Relaxed structures from a DFT study of an O vacancy near the interface of HfO2/SiO2 on Si0.5Ge0.5(001) strained to Si

They can include metastable forms and reference structures, such as a clean host or a free molecule. Learned potentials proposed many of the starting structures, and made any amorphous part.

A periodic cell (Ge80H8Hf66O259Si164, charge -2), relaxed in HSE06:
577
Lattice="10.8885 10.8885 0 -10.8885 10.8885 0 1.0953 -0.3708 38.3968" pbc="T T T"
O -2.566 8.106 0.047
O -8.037 13.617 0
O 2.852 13.616 -0.003
O -2.566 18.994 0.049
Si -1.427 9.259 0.146
Si -1.427 20.147 0.148
Si 1.971 7.049 0.246
Si -6.857 9.429 0.229
Si 4.034 9.428 0.232
Si -6.859 14.734 0.173
Si 4.029 14.734 0.169
Si 1.969 17.938 0.245
Si 1.603 1.722 0.279
Si 1.603 12.61 0.277
Si -1.779 3.6 0.446
Si -3.672 6.959 0.351
Si -3.414 12.683 0.446
Si 7.476 12.681 0.444
Si -1.781 14.491 0.449
Si -3.672 17.848 0.354
Si 0.207 8.101 1.441
Si 0.206 18.989 1.444
Ge -5.287 8.219 1.526
Ge 5.603 8.219 1.533
Si -8.054 10.969 1.502
Si 2.835 10.968 1.501
Si 5.642 13.629 1.549
Si 3.016 5.474 1.578
Si -2.42 10.916 1.573
Si 8.469 10.915 1.575
Si -5.247 13.63 1.555
Si 3.015 16.363 1.573
Ge 0.071 2.789 1.673
Si -2.577 5.4 1.681
Ge 0.071 13.678 1.67
Si -2.579 16.289 1.688
Si -1.124 6.781 2.928
Ge -9.352 9.51 2.886
Ge 1.538 9.509 2.886
Ge -3.881 9.59 2.946
Si -6.638 12.26 2.912
Si 4.253 12.259 2.909
Si -1.124 17.671 2.933
Ge 1.544 4.187 2.982
Ge -6.581 6.834 3.017
Ge 4.311 6.833 3.024
Ge 7.01 9.59 2.951
Ge 1.544 15.077 2.979
Ge -1.142 1.31 3.104
Ge -3.964 4.084 3.061
Ge -1.142 12.2 3.103
Ge -3.967 14.975 3.069
Si -2.503 8.156 4.288
Si -5.308 10.908 4.344
Si 5.58 10.91 4.346
Si -7.976 13.622 4.307
Si 2.915 13.623 4.3
Si -2.502 19.045 4.298
Si -2.536 2.73 4.414
Si 0.161 5.486 4.407
Si -7.971 8.217 4.356
Si 2.917 8.217 4.359
Ge -10.635 10.832 4.45
Ge 0.254 10.834 4.447
Si -2.535 13.618 4.417
Si 0.164 16.374 4.409
Ge -5.265 5.479 4.483
Ge 5.626 5.482 4.497
Ge 1.609 1.399 5.804
Si -1.174 4.093 5.783
Ge 4.184 4.087 5.798
Ge 1.565 6.837 5.757
Ge -3.83 6.862 5.809
Ge 7.062 6.867 5.825
Si -6.621 9.549 5.767
Ge -1.22 9.5 5.78
Si 4.269 9.549 5.769
Ge 9.675 9.498 5.789
Ge -3.914 12.239 5.759
Ge 6.977 12.24 5.76
Ge 1.612 12.291 5.797
Si -1.173 14.984 5.785
Ge 4.188 14.974 5.791
Ge 1.568 17.728 5.758
Si 0.164 2.732 7.179
Si -2.508 5.44 7.188
Si 2.894 5.495 7.196
Si -5.272 8.194 7.172
Ge 0.177 8.164 7.206
Si 5.612 8.199 7.184
Si -7.936 10.901 7.194
Si -2.536 10.909 7.17
Si 2.951 10.906 7.189
Si 8.354 10.91 7.173
Ge -5.275 13.622 7.184
Si 0.169 13.62 7.173
Ge 5.61 13.619 7.184
Si -2.494 16.333 7.2
Si 2.903 16.384 7.19
Ge 0.186 19.05 7.216
Si -1.189 1.365 8.561
Ge -3.893 4.102 8.603
Ge 1.55 4.102 8.569
Si -6.606 6.816 8.563
Ge -1.212 6.808 8.627
Si 4.27 6.817 8.568
Ge -3.876 9.537 8.57
Ge 7.021 9.54 8.577
Ge -9.32 9.562 8.606
Ge 1.559 9.567 8.591
Ge -6.63 12.273 8.633
Si -1.192 12.262 8.552
Ge 4.265 12.264 8.637
Ge -3.895 15 8.601
Ge 1.556 14.995 8.558
Ge -1.192 17.697 8.648
Si 2.94 2.81 10.005
Ge 0.165 5.435 10.027
Si 5.587 5.459 9.983
Si -7.922 8.174 9.961
Si -2.538 8.207 10.025
Si 2.938 8.181 9.952
Si 8.357 8.209 10.032
Ge -5.21 10.912 10.025
Si 0.11 10.888 9.953
Ge 5.67 10.898 10.04
Si 11.008 10.885 9.966
Si -2.528 13.598 9.964
Si 8.342 13.576 9.974
Si 2.938 13.697 9.992
Ge 0.204 16.323 10.045
Si 5.593 16.344 9.984
Ge 1.536 12.267 11.241
Ge 1.548 1.372 11.257
Ge -1.256 4.059 11.403
Si 4.29 4.131 11.442
Ge -3.919 6.812 11.374
Ge 6.963 6.819 11.365
Ge 1.561 6.859 11.37
Ge -6.597 9.531 11.408
Ge 4.301 9.483 11.411
Si -1.211 9.562 11.43
Si 9.695 9.554 11.437
Ge -1.271 14.993 11.409
Si 4.297 15.006 11.438
Ge 1.611 17.747 11.399
Ge -3.852 12.289 11.468
Ge 7.049 12.253 11.499
Si 2.924 10.968 12.624
Ge 0.152 2.639 12.729
Si -7.957 10.983 12.678
Ge 0.145 13.547 12.702
Si -2.586 5.471 12.797
Si 2.946 5.559 12.773
Si 0.159 8.198 12.771
Si -2.562 16.43 12.808
Si 2.975 16.401 12.815
Si 0.181 19.062 12.771
Ge 5.663 8.137 12.924
Ge -5.217 8.178 12.895
Si 8.317 10.795 12.934
Si -2.547 10.864 12.905
Si 5.62 13.623 12.856
Si -5.215 13.674 12.851
Ge 1.581 4.092 13.99
Ge -9.302 9.605 14.045
Ge 1.615 9.601 14.018
Ge 1.524 14.998 14.019
Si -1.191 6.824 14.138
Si 4.243 12.19 14.136
Si -6.61 12.26 14.128
Si -1.255 17.836 14.166
Ge 9.748 12.14 14.262
Ge -1.166 12.216 14.271
Ge 6.967 15.008 14.279
Ge -3.937 15.141 14.267
Ge 4.228 6.816 14.374
Ge 4.208 17.784 14.372
Ge 7.064 9.391 14.494
Ge -3.855 9.532 14.453
Si 0.013 5.215 15.313
Si 2.632 13.405 15.341
Si -0.049 16.195 15.3
Si 2.707 2.571 15.36
Si -2.24 13.962 15.449
Si 0.553 0.196 15.548
Si -2.179 2.978 15.461
Si 4.936 4.826 15.471
Si -7.618 8.82 15.514
Si 3.28 8.757 15.485
Si 5.08 10.404 15.457
Si -5.829 10.476 15.471
Si 0.544 11.091 15.487
Si -5.028 5.772 15.628
Si -2.625 7.834 15.746
Si 9.113 8.708 15.736
O 1.595 1.432 15.793
O -1.079 4.116 15.922
O 1.563 12.298 15.895
O -1.1 15.059 15.917
O -3.82 6.776 16.068
H 0.73 5.865 16.433
H 0.727 16.8 16.408
O 3.103 14.173 16.703
O 3.011 3.229 16.822
O -2.802 13.227 16.804
O 8.147 13.152 16.821
O 0.336 10.285 16.907
H -5.562 10.926 16.869
H 5.279 10.895 16.855
O -8.331 8.699 17.022
O 2.507 8.681 16.975
O 5.257 5.358 17.05
O 5.18 16.269 17.057
O 0.497 21.333 17.07
O -1.938 8.063 17.24
O -1.955 18.912 17.299
Si 1.315 9.372 17.836
Si 1.39 20.288 17.921
Si 2.618 14.253 18.238
O -0.828 5.918 18.342
Si -3.013 13.633 18.343
Si 7.882 13.611 18.336
O 6.478 14.41 18.337
Si 2.594 3.361 18.351
O 1.101 14.851 18.372
O -0.755 16.819 18.374
O 1.076 3.966 18.464
Si 5.321 4.661 18.481
Si -1.065 7.51 18.495
O 0.366 8.254 18.528
O -4.427 14.4 18.463
Si 5.327 15.529 18.464
Si -1.033 18.408 18.516
O 0.399 19.172 18.553
O -1.65 3.483 18.835
O -1.633 14.38 18.809
O 2.694 12.78 18.88
O 3.832 15.093 18.942
O 3.82 4.238 18.989
Si -0.374 4.499 18.988
O 1.993 10.245 19.026
O -8.174 12.794 19.024
Si -0.338 15.374 18.959
O -8.775 10.197 19.142
O -3.291 12.333 19.248
O 7.544 12.352 19.269
O -4.957 5.587 19.64
O 5.916 5.632 19.649
Si 2.087 11.644 19.827
O -1.833 7.767 19.943
Si -8.761 11.612 19.92
O -1.805 18.639 19.97
O 0.583 12.15 20.209
O 0.601 1.192 20.251
O -4.19 10.078 20.302
O 6.696 10.073 20.308
O -0.115 15.562 20.547
O -0.171 4.746 20.565
Si -3.311 11.433 20.567
Si 7.562 11.432 20.573
O -1.732 11.116 20.838
O 9.143 11.125 20.83
Si -4.501 5.189 21.14
Si -4.493 16.085 21.13
O 2.951 11.492 21.184
O -7.915 11.469 21.284
Si -0.471 1.008 21.409
O -3.06 4.541 21.437
Si -0.46 11.912 21.388
O -3.043 15.443 21.414
Si -1.664 7.984 21.54
Hf -4.865 8.799 21.61
Hf 6.034 8.783 21.611
Si -1.648 18.872 21.556
O 5.29 15.046 21.777
O -5.582 15.053 21.786
O -4.509 6.659 21.85
O 6.395 6.655 21.864
O -3.803 12.113 21.944
O 7.075 12.118 21.948
O 3.274 5.764 22.018
O -0.513 8.94 21.97
O 3.276 16.663 22.011
O -0.504 19.835 21.982
Hf -1.146 15.351 22.134
O -0.821 2.406 22.236
Hf -1.165 4.456 22.162
O 4.189 8.235 22.236
O -0.824 13.292 22.239
O -6.704 8.244 22.253
O -1.553 6.573 22.395
O -3.018 8.549 22.356
O 7.882 8.544 22.367
O -1.53 17.458 22.412
O 2.875 3.16 22.545
Si 3.918 4.376 22.544
O 1.592 7.715 22.486
O 2.856 14.054 22.508
Si 3.901 15.266 22.529
O 1.586 18.601 22.504
O 0.177 0.278 22.705
Si 3.048 7.195 22.712
O 0.223 11.173 22.664
Si 3.044 18.087 22.72
O 5.466 10.246 22.901
O -5.423 10.254 22.909
Hf 3.144 11.934 23.088
Hf -7.725 11.934 23.171
O 0.406 4.81 23.49
Hf 0.731 9.242 23.461
O 0.409 15.694 23.483
Hf 0.728 20.132 23.485
Hf -3.287 6.632 23.648
O 2.632 9.97 23.613
O -8.263 9.956 23.657
Hf -3.28 17.517 23.652
Hf -4.276 11.749 23.839
Hf 6.599 11.745 23.834
O -5.953 12.845 23.92
O 4.902 12.819 23.892
O 1.596 1.833 24.08
O 1.613 12.718 24.068
O 3.872 4.615 24.199
O -4.398 5.008 24.162
O 3.863 15.489 24.186
O -4.391 15.898 24.173
Hf -0.433 1.552 24.296
O -2.015 4.874 24.286
Hf -0.422 12.441 24.273
O -2.456 12.876 24.33
O 8.426 12.883 24.33
O -2.009 15.755 24.288
O 3.375 7.219 24.385
O -4.977 7.605 24.397
O 5.913 7.609 24.395
Hf 4.481 9.196 24.447
O 3.378 18.095 24.392
Hf 1.867 3.844 24.514
Hf -6.401 9.187 24.451
Hf 1.865 14.728 24.509
O 0.6 7.837 24.996
O 0.598 18.723 25.01
Hf -0.439 6.041 25.059
O -2.138 7.444 25.111
O -0.226 10.62 25.062
O 10.66 10.62 25.086
Hf -0.439 16.926 25.057
O -2.134 18.333 25.116
O -4.642 10.168 25.224
O 6.247 10.166 25.22
Hf 5.074 5.929 25.33
Hf -3.355 14.501 25.35
Hf 7.52 14.502 25.349
Hf 5.067 16.806 25.327
O 3.737 11.225 25.409
O -7.149 11.251 25.403
O 0.136 3.082 25.605
O 0.137 13.958 25.593
O 1.4 5.496 25.792
O 6.592 12.575 25.847
O 1.4 16.38 25.79
O -4.278 12.571 25.866
Hf 4.556 13.078 26.026
Hf -6.312 13.094 26.052
O 2.745 3.015 26.23
O 2.737 13.903 26.229
Hf 2.186 7.326 26.34
O -5.267 14.908 26.282
O 5.607 14.899 26.273
Hf 2.185 18.212 26.344
O -7.151 8.787 26.355
O 3.738 8.781 26.356
O -4.164 6.271 26.667
O 6.727 6.278 26.674
O 3.782 6.033 26.845
O -2.25 9.77 26.85
O 3.782 16.921 26.846
O -1.079 6.003 26.937
O 8.633 9.771 26.857
O -1.075 16.891 26.938
Hf -2.561 7.584 27.108
Hf 8.331 7.584 27.11
Hf -0.331 10.433 27.115
Hf 10.553 10.427 27.129
Hf -4.03 10.656 27.079
Hf 6.851 10.652 27.077
O 1.484 0.778 27.194
O -2.877 3.757 27.245
O 1.309 9.126 27.204
Hf -7.838 10.48 27.238
Hf 3.05 10.475 27.24
O 1.485 11.665 27.188
O -2.87 14.649 27.247
O 1.313 20.017 27.209
O -0.932 1.457 27.378
O -0.931 12.347 27.377
Hf 0.966 2.716 27.491
Hf 0.966 13.603 27.489
O -6.162 11.79 27.683
O 4.72 11.799 27.679
O -4.357 8.834 27.89
O 6.524 8.835 27.889
Hf -4.35 4.923 28.232
Hf -4.347 15.809 28.232
O -0.88 18.832 28.348
O 1.973 6.91 28.4
O -0.886 7.938 28.35
O 1.972 17.795 28.402
O -0.475 3.918 28.533
O -3.596 12.032 28.518
O 7.287 12.036 28.508
O -0.471 14.807 28.533
O 2.268 3.794 28.651
Hf -1.985 13.392 28.712
Hf 8.901 13.391 28.71
O 2.268 14.68 28.651
Hf 3.407 5.476 28.823
O -5.951 14.57 28.804
O 4.934 14.582 28.813
Hf 3.409 16.361 28.826
O -2.836 6.178 28.88
O -2.831 17.066 28.881
Hf -0.905 5.862 29.075
Hf -0.9 16.751 29.073
O -5.642 6.406 29.179
O 5.247 6.401 29.18
O -8.083 9.724 29.203
O 2.8 9.721 29.207
O -0.239 10.332 29.198
O 10.651 10.332 29.209
Hf 0.858 8.514 29.306
Hf 0.865 19.403 29.309
Hf -5.261 12.771 29.538
Hf 5.623 12.776 29.53
O 0.952 1.873 29.691
Hf -5.091 8.343 29.717
Hf 5.797 8.34 29.717
O 0.951 12.759 29.687
O -3.561 14.356 29.743
O 7.326 14.356 29.741
O -5.451 10.495 29.989
O 5.436 10.494 29.981
O -7.129 12.401 30.227
O 3.758 12.402 30.224
O 0.205 6.937 30.439
O 0.206 17.829 30.44
Hf 2.388 2.976 30.53
Hf 2.385 13.863 30.53
O -1.589 12.763 30.6
O 9.298 12.762 30.598
O 2.927 5.11 30.707
O -3.481 8.22 30.701
O 7.409 8.22 30.698
O 2.922 15.998 30.707
Hf -7.25 10.373 30.854
Hf 3.641 10.374 30.852
Hf 0.033 11.375 30.91
Hf 10.924 11.379 30.916
O -1.318 4.65 31.082
O -1.316 15.539 31.082
O -6.447 8.486 31.221
O 4.444 8.488 31.222
O 0.924 9.358 31.214
O 0.937 20.248 31.217
O -5.007 13.391 31.576
O 5.881 13.387 31.572
Hf -2.929 14.131 31.731
Hf 7.958 14.129 31.729
O 1.978 0.847 31.93
O 1.974 11.734 31.925
O 1.094 3.688 31.987
O 1.093 14.575 31.989
Si -0.276 4.492 32.294
Si -3.145 8.407 32.266
Si 7.746 8.408 32.264
Si -0.275 15.382 32.295
O 3.537 3.388 32.391
O -3.785 4.923 32.413
O 3.538 14.276 32.388
O -3.782 15.813 32.416
O -1.688 7.842 32.521
Hf 0.301 7.864 32.473
O -1.685 18.734 32.518
Hf 0.305 18.754 32.474
O 2.428 7.215 32.584
O -3.391 9.95 32.649
O 7.499 9.951 32.645
O -0.981 10.985 32.603
O 9.909 10.987 32.606
O 2.429 18.103 32.586
Hf 2.544 5.189 32.786
Si -6.031 13.491 32.845
Si 4.857 13.488 32.841
Hf 2.546 16.076 32.787
O 0.382 5.809 32.94
O 0.383 16.698 32.94
O -7.64 9.842 33.025
O 3.243 9.841 33.022
O -3.048 12.591 32.954
O 7.84 12.591 32.954
O -4.351 7.589 33.08
O 6.541 7.591 33.079
O -6.607 12.009 33.204
O 4.279 12.006 33.198
O 4.766 5.956 33.27
Hf -6.799 7.953 33.287
Hf 4.088 7.954 33.287
Si -2.448 11.135 33.254
Si 8.44 11.135 33.253
Si -8.113 11.362 33.319
Si 2.771 11.362 33.315
O 4.764 16.842 33.27
O -1.081 3.574 33.396
Si -4.477 5.94 33.422
Si 6.413 5.943 33.423
O -1.082 14.465 33.397
O -5.435 14.204 34.182
O 5.453 14.199 34.178
O 0.319 8.715 34.261
O 0.319 19.605 34.262
O 1.948 0.776 34.63
O 1.944 11.666 34.627
O 2.475 5.212 34.742
O 2.475 16.099 34.742
O -3.67 5.845 34.832
O -3.671 16.736 34.835
O -2.598 10.956 34.874
O 8.288 10.953 34.872
Si -0.873 3.423 35.06
O 3.451 7.622 35.138
Si -0.873 14.314 35.061
O 3.452 18.509 35.138
O 0.65 2.869 35.405
O 0.648 13.758 35.406
O -1.223 4.905 35.581
O -1.597 7.454 35.571
O -2.072 13.389 35.577
O 3.509 13.413 35.648
O 8.817 13.386 35.576
O -1.223 15.795 35.582
O -1.598 18.344 35.572
O 3.509 2.527 35.65
Si -0.106 8.135 35.698
Si -5.755 13.677 35.711
Si 5.133 13.675 35.708
Si -0.107 19.025 35.699
Si 1.984 1.938 35.772
Si -2.368 6.05 35.796
Si 2.477 6.46 35.765
O -4.668 12.452 35.824
O 6.221 12.451 35.824
Si 1.983 12.826 35.77
Si -2.369 16.94 35.798
Si 2.476 17.348 35.765
Si -3.058 12.129 35.884
Si 7.831 12.127 35.883
O 0.97 6.983 36.04
O 0.969 17.872 36.039
O -0.049 9.205 36.945
O -0.049 20.093 36.947
O -5.424 14.666 36.96
O 5.463 14.666 36.956
O 1.905 1.225 37.217
O 2.892 5.891 37.225
O 1.905 12.112 37.215
O 2.89 16.78 37.225
O -2.979 5.958 37.291
O -2.978 16.847 37.294
H -5.17 9.609 37.376
H 5.723 9.607 37.38
O -2.74 11.675 37.384
O 8.15 11.671 37.383
H -0.228 3.641 37.501
H -0.235 14.535 37.503
O -6.882 7.941 38.208
O 4.012 7.938 38.21
